Relaxed surfaces of IrRh6Mg14Cu21 (R-3)

Miller indices refer to the conventional cell with roughly a = 12.8 Å, c = 12.9 Å. A slab's termination, or an adsorbate's site, needn't be the most stable one. Unless it was free, the lattice is the bulk crystal's, which may come from another functional.

A (0001) slab with OH added as an adsorbate (Cu42HIr2Mg28ORh12), relaxed in RPBE with the first 42 atoms held:
86
Lattice="13.0637 0 0 6.5319 11.3135 0 0 0 21.4319" pbc="T T F"
Cu 9.337 0.52 6.033
Cu 6.971 1.344 6.04
Cu 4.68 2.138 6.039
Cu 2.314 2.967 6.033
Cu 8.872 2.984 6.039
Cu 13.086 3.764 6.034
Cu 4.21 4.604 6.04
Cu 10.708 4.571 6.045
Cu 8.414 5.366 6.04
Cu 6.043 6.192 6.039
Cu 12.599 6.221 6.038
Cu 16.815 6.988 6.045
Cu 7.944 7.826 6.033
Cu 14.44 7.801 6.038
Cu 12.152 8.605 6.038
Cu 9.78 9.413 6.034
Cu 16.325 9.451 6.034
Cu 11.668 11.069 6.045
Cu 13.542 1.379 6.055
Cu 7.487 10.21 6.055
Cu 18.163 11.038 6.055
Mg 2.791 0.537 7.605
Mg 11.203 2.149 7.605
Mg 6.532 3.771 7.603
Mg 14.93 5.386 7.599
Mg 10.264 7.004 7.599
Mg 5.601 8.628 7.605
Mg 13.998 10.236 7.599
Ir 0 0 8.117
Rh 8.397 1.62 8.116
Rh 3.737 3.231 8.116
Rh 12.134 4.852 8.118
Rh 7.462 6.462 8.116
Rh 15.859 8.082 8.118
Rh 11.198 9.693 8.118
Mg 5.598 1.077 8.636
Mg 13.994 2.686 8.63
Mg 9.332 4.309 8.636
Mg 4.666 5.927 8.636
Mg 13.064 7.542 8.631
Mg 8.393 9.165 8.63
Mg 16.804 10.777 8.63
Cu 1.413 0.288 10.269
Cu 7.929 0.268 10.279
Cu 12.13 1.086 10.275
Cu 3.275 1.888 10.288
Cu 9.796 1.883 10.286
Cu 7.467 2.693 10.269
Cu 5.128 3.509 10.277
Cu 11.657 3.504 10.287
Cu 2.803 4.315 10.291
Cu 6.99 5.13 10.281
Cu 13.534 5.123 10.26
Cu 11.195 5.925 10.281
Cu 8.867 6.732 10.277
Cu 15.414 6.738 10.341
Cu 6.534 7.549 10.291
Cu 10.726 8.349 10.283
Cu 17.273 8.358 10.317
Cu 14.94 9.156 10.309
Cu 6.091 9.971 10.287
Cu 12.599 9.962 10.278
Cu 10.27 10.776 10.288
Mg 5.601 1.084 11.93
Mg 13.993 2.684 11.927
Mg 9.32 4.288 11.925
Mg 13.04 7.527 11.91
Mg 8.39 9.158 11.92
Mg 16.79 10.792 11.912
Mg 4.635 5.945 12.151
Rh 2.799 0.534 12.436
Rh 11.198 2.143 12.436
Ir 6.522 3.781 12.392
Rh 14.826 5.3 12.432
Rh 10.264 7 12.435
Rh 5.688 8.702 12.444
Rh 13.982 10.241 12.439
Mg 3.754 3.203 12.845
Mg 12.103 4.832 12.844
Mg 7.515 6.423 12.83
Mg 11.196 9.698 12.836
Mg 6.539 11.308 12.823
Mg 8.366 1.637 12.853
Mg 15.75 8.137 12.94
O 4.211 7.187 13.775
H 4.437 6.974 14.693

A (0001) slab with OH added as an adsorbate (Cu42HIr2Mg28ORh12), relaxed in RPBE with the first 42 atoms held:
86
Lattice="13.0637 0 0 6.5319 11.3135 0 0 0 21.4319" pbc="T T F"
Cu 9.337 0.52 6.033
Cu 6.971 1.344 6.04
Cu 4.68 2.138 6.039
Cu 2.314 2.967 6.033
Cu 8.872 2.984 6.039
Cu 13.086 3.764 6.034
Cu 4.21 4.604 6.04
Cu 10.708 4.571 6.045
Cu 8.414 5.366 6.04
Cu 6.043 6.192 6.039
Cu 12.599 6.221 6.038
Cu 16.815 6.988 6.045
Cu 7.944 7.826 6.033
Cu 14.44 7.801 6.038
Cu 12.152 8.605 6.038
Cu 9.78 9.413 6.034
Cu 16.325 9.451 6.034
Cu 11.668 11.069 6.045
Cu 13.542 1.379 6.055
Cu 7.487 10.21 6.055
Cu 18.163 11.038 6.055
Mg 2.791 0.537 7.605
Mg 11.203 2.149 7.605
Mg 6.532 3.771 7.603
Mg 14.93 5.386 7.599
Mg 10.264 7.004 7.599
Mg 5.601 8.628 7.605
Mg 13.998 10.236 7.599
Ir 0 0 8.117
Rh 8.397 1.62 8.116
Rh 3.737 3.231 8.116
Rh 12.134 4.852 8.118
Rh 7.462 6.462 8.116
Rh 15.859 8.082 8.118
Rh 11.198 9.693 8.118
Mg 5.598 1.077 8.636
Mg 13.994 2.686 8.63
Mg 9.332 4.309 8.636
Mg 4.666 5.927 8.636
Mg 13.064 7.542 8.631
Mg 8.393 9.165 8.63
Mg 16.804 10.777 8.63
Cu 7.476 2.701 10.239
Cu 1.406 0.275 10.273
Cu 7.936 0.268 10.28
Cu 12.139 1.107 10.27
Cu 3.271 1.884 10.291
Cu 9.803 1.886 10.287
Cu 5.13 3.502 10.274
Cu 11.663 3.515 10.292
Cu 2.805 4.311 10.296
Cu 6.979 5.14 10.329
Cu 13.536 5.125 10.285
Cu 11.194 5.928 10.275
Cu 8.85 6.734 10.308
Cu 15.415 6.734 10.297
Cu 6.526 7.561 10.314
Cu 10.724 8.346 10.284
Cu 17.262 8.361 10.287
Cu 14.921 9.159 10.275
Cu 6.041 9.993 10.286
Cu 12.592 9.968 10.284
Cu 10.262 10.771 10.287
Mg 5.604 1.048 11.939
Mg 14.012 2.7 11.931
Mg 9.338 4.276 11.928
Mg 13.054 7.535 11.907
Mg 8.384 9.141 11.914
Mg 16.806 10.789 11.908
Mg 4.726 5.914 12.166
Rh 2.788 0.518 12.436
Rh 11.212 2.161 12.438
Ir 6.56 3.648 12.383
Rh 14.947 5.389 12.441
Rh 10.267 6.99 12.44
Rh 5.563 8.744 12.444
Rh 13.989 10.229 12.434
Mg 13.058 0.007 12.816
Mg 3.766 3.196 12.845
Mg 12.135 4.853 12.839
Mg 15.811 8.115 12.8
Mg 11.181 9.672 12.842
Mg 8.39 1.606 12.864
Mg 7.574 6.36 12.988
O 5.789 6.752 13.783
H 5.472 6.743 14.699

A (0001) slab with OH added as an adsorbate (Cu42HIr2Mg28ORh12), relaxed in RPBE with the first 42 atoms held:
86
Lattice="13.0637 0 0 6.5319 11.3135 0 0 0 21.4319" pbc="T T F"
Mg 0 0 6.087
Mg 8.375 1.64 6.056
Mg 3.765 3.24 6.056
Mg 12.134 4.849 6.078
Mg 7.455 6.433 6.056
Mg 15.861 8.084 6.078
Mg 11.196 9.694 6.078
Rh 2.793 0.536 6.477
Rh 11.203 2.151 6.477
Ir 6.532 3.771 6.503
Rh 14.931 5.389 6.477
Rh 10.266 7.002 6.477
Rh 5.599 8.627 6.477
Rh 13.995 10.236 6.477
Mg 5.6 1.082 6.974
Mg 14.011 2.697 6.986
Mg 9.327 4.309 6.974
Mg 4.669 5.923 6.974
Mg 13.064 7.542 6.994
Mg 8.394 9.145 6.986
Mg 16.787 10.786 6.986
Cu 1.404 0.268 8.636
Cu 7.935 0.266 8.633
Cu 12.13 1.082 8.636
Cu 3.266 1.886 8.626
Cu 9.798 1.886 8.626
Cu 7.466 2.689 8.617
Cu 5.128 3.503 8.617
Cu 11.661 3.505 8.62
Cu 2.795 4.309 8.633
Cu 7.002 5.121 8.617
Cu 13.529 5.118 8.624
Cu 11.197 5.927 8.628
Cu 8.866 6.739 8.633
Cu 15.396 6.733 8.628
Cu 6.532 7.542 8.626
Cu 17.261 8.346 8.62
Cu 10.731 8.352 8.624
Cu 14.931 9.158 8.624
Cu 6.062 9.964 8.636
Cu 12.598 9.967 8.628
Cu 10.269 10.776 8.62
Mg 5.593 1.083 10.262
Mg 13.994 2.689 10.297
Mg 9.342 4.309 10.262
Mg 4.659 5.917 10.263
Mg 13.061 7.535 10.265
Mg 8.39 9.171 10.268
Mg 16.806 10.776 10.268
Ir 13.076 0.038 10.801
Rh 8.401 1.622 10.787
Rh 3.693 3.223 10.803
Rh 12.161 4.816 10.802
Rh 7.461 6.458 10.786
Rh 15.859 8.075 10.787
Rh 11.195 9.704 10.787
Mg 5.595 8.62 11.344
Mg 2.788 0.546 11.361
Mg 11.211 2.152 11.361
Mg 6.534 3.767 11.356
Mg 14.923 5.372 11.374
Mg 10.262 7.007 11.354
Mg 13.996 10.236 11.363
Cu 4.722 2.14 12.849
Cu 10.671 4.609 12.844
Cu 7.468 10.157 12.835
Cu 18.143 10.995 12.833
Cu 9.339 0.505 12.871
Cu 6.993 1.336 12.879
Cu 13.512 1.281 12.935
Cu 8.887 2.972 12.877
Cu 4.253 4.611 12.851
Cu 8.379 5.346 12.872
Cu 6.04 6.225 12.872
Cu 12.576 6.25 12.851
Cu 16.793 6.976 12.873
Cu 7.975 7.804 12.88
Cu 14.424 7.806 12.865
Cu 12.139 8.62 12.879
Cu 9.778 9.432 12.878
Cu 16.31 9.431 12.887
Cu 11.678 11.073 12.866
Cu 2.398 2.98 12.957
Cu 13.013 3.818 12.957
O 13.988 2.671 14.303
H 13.982 2.648 15.271

A (0001) slab with CO added as an adsorbate (CCu42Ir2Mg28ORh12), relaxed in RPBE with the first 42 atoms held:
86
Lattice="13.0637 0 0 6.5319 11.3135 0 0 0 21.4319" pbc="T T F"
Cu 9.337 0.52 6.033
Cu 6.971 1.344 6.04
Cu 4.68 2.138 6.039
Cu 2.314 2.967 6.033
Cu 8.872 2.984 6.039
Cu 13.086 3.764 6.034
Cu 4.21 4.604 6.04
Cu 10.708 4.571 6.045
Cu 8.414 5.366 6.04
Cu 6.043 6.192 6.039
Cu 12.599 6.221 6.038
Cu 16.815 6.988 6.045
Cu 7.944 7.826 6.033
Cu 14.44 7.801 6.038
Cu 12.152 8.605 6.038
Cu 9.78 9.413 6.034
Cu 16.325 9.451 6.034
Cu 11.668 11.069 6.045
Cu 13.542 1.379 6.055
Cu 7.487 10.21 6.055
Cu 18.163 11.038 6.055
Mg 2.791 0.537 7.605
Mg 11.203 2.149 7.605
Mg 6.532 3.771 7.603
Mg 14.93 5.386 7.599
Mg 10.264 7.004 7.599
Mg 5.601 8.628 7.605
Mg 13.998 10.236 7.599
Ir 0 0 8.117
Rh 8.397 1.62 8.116
Rh 3.737 3.231 8.116
Rh 12.134 4.852 8.118
Rh 7.462 6.462 8.116
Rh 15.859 8.082 8.118
Rh 11.198 9.693 8.118
Mg 5.598 1.077 8.636
Mg 13.994 2.686 8.63
Mg 9.332 4.309 8.636
Mg 4.666 5.927 8.636
Mg 13.064 7.542 8.631
Mg 8.393 9.165 8.63
Mg 16.804 10.777 8.63
Cu 1.4 0.282 10.282
Cu 7.925 0.275 10.29
Cu 12.12 1.071 10.282
Cu 3.275 1.888 10.296
Cu 9.791 1.893 10.296
Cu 7.458 2.701 10.284
Cu 5.142 3.505 10.283
Cu 11.67 3.5 10.29
Cu 2.807 4.313 10.29
Cu 6.996 5.108 10.285
Cu 13.536 5.114 10.282
Cu 11.201 5.924 10.286
Cu 8.863 6.726 10.29
Cu 15.397 6.738 10.286
Cu 6.529 7.533 10.296
Cu 10.725 8.347 10.282
Cu 17.262 8.356 10.289
Cu 14.93 9.165 10.282
Cu 6.076 9.96 10.282
Cu 12.594 9.965 10.286
Cu 10.26 10.771 10.289
Mg 5.596 1.075 11.911
Mg 14.013 2.699 11.939
Mg 9.335 4.309 11.911
Mg 4.665 5.93 11.911
Mg 13.064 7.542 11.925
Mg 8.395 9.142 11.939
Mg 16.784 10.786 11.939
Rh 2.793 0.534 12.437
Rh 11.205 2.152 12.438
Rh 14.928 5.392 12.435
Rh 10.269 7.003 12.435
Rh 5.597 8.628 12.437
Rh 13.994 10.233 12.435
Ir 6.532 3.771 12.56
Mg 0 0 12.84
Mg 8.373 1.64 12.84
Mg 3.766 3.243 12.84
Mg 12.126 4.847 12.844
Mg 7.458 6.432 12.839
Mg 15.867 8.079 12.844
Mg 11.198 9.702 12.844
C 6.533 3.772 14.424
O 6.537 3.775 15.601

A (0001) slab with CO added as an adsorbate (CCu42Ir2Mg28ORh12), relaxed in RPBE with the first 42 atoms held:
86
Lattice="13.0637 0 0 6.5319 11.3135 0 0 0 21.4319" pbc="T T F"
Cu 9.337 0.52 6.033
Cu 6.971 1.344 6.04
Cu 4.68 2.138 6.039
Cu 2.314 2.967 6.033
Cu 8.872 2.984 6.039
Cu 13.086 3.764 6.034
Cu 4.21 4.604 6.04
Cu 10.708 4.571 6.045
Cu 8.414 5.366 6.04
Cu 6.043 6.192 6.039
Cu 12.599 6.221 6.038
Cu 16.815 6.988 6.045
Cu 7.944 7.826 6.033
Cu 14.44 7.801 6.038
Cu 12.152 8.605 6.038
Cu 9.78 9.413 6.034
Cu 16.325 9.451 6.034
Cu 11.668 11.069 6.045
Cu 13.542 1.379 6.055
Cu 7.487 10.21 6.055
Cu 18.163 11.038 6.055
Mg 2.791 0.537 7.605
Mg 11.203 2.149 7.605
Mg 6.532 3.771 7.603
Mg 14.93 5.386 7.599
Mg 10.264 7.004 7.599
Mg 5.601 8.628 7.605
Mg 13.998 10.236 7.599
Ir 0 0 8.117
Rh 8.397 1.62 8.116
Rh 3.737 3.231 8.116
Rh 12.134 4.852 8.118
Rh 7.462 6.462 8.116
Rh 15.859 8.082 8.118
Rh 11.198 9.693 8.118
Mg 5.598 1.077 8.636
Mg 13.994 2.686 8.63
Mg 9.332 4.309 8.636
Mg 4.666 5.927 8.636
Mg 13.064 7.542 8.631
Mg 8.393 9.165 8.63
Mg 16.804 10.777 8.63
Cu 1.404 0.277 10.282
Cu 7.928 0.267 10.281
Cu 12.129 1.086 10.277
Cu 3.279 1.881 10.291
Cu 9.794 1.885 10.292
Cu 7.46 2.687 10.269
Cu 5.124 3.512 10.27
Cu 11.655 3.511 10.298
Cu 2.789 4.3 10.287
Cu 7.007 5.124 10.276
Cu 13.526 5.124 10.297
Cu 11.188 5.934 10.289
Cu 8.875 6.738 10.29
Cu 15.404 6.729 10.285
Cu 6.54 7.544 10.299
Cu 10.726 8.337 10.29
Cu 17.266 8.345 10.285
Cu 14.934 9.16 10.289
Cu 6.064 9.968 10.284
Cu 12.595 9.957 10.293
Cu 10.264 10.765 10.301
Mg 5.597 1.073 11.949
Mg 14.004 2.705 11.944
Mg 9.321 4.298 11.916
Mg 13.077 7.545 11.897
Mg 8.386 9.152 11.911
Mg 16.786 10.787 11.936
Mg 4.684 5.926 11.951
Rh 2.792 0.537 12.441
Rh 11.203 2.152 12.439
Ir 6.533 3.77 12.39
Rh 14.935 5.392 12.441
Rh 5.594 8.629 12.438
Rh 13.996 10.237 12.438
Rh 10.266 7.002 12.588
Mg 0.003 -0.001 12.838
Mg 12.117 4.866 12.841
Mg 15.861 8.082 12.842
Mg 11.191 9.673 12.841
Mg 8.371 1.649 12.865
Mg 3.771 3.241 12.862
Mg 7.479 6.429 12.867
C 10.265 7.003 14.456
O 10.273 7.01 15.628
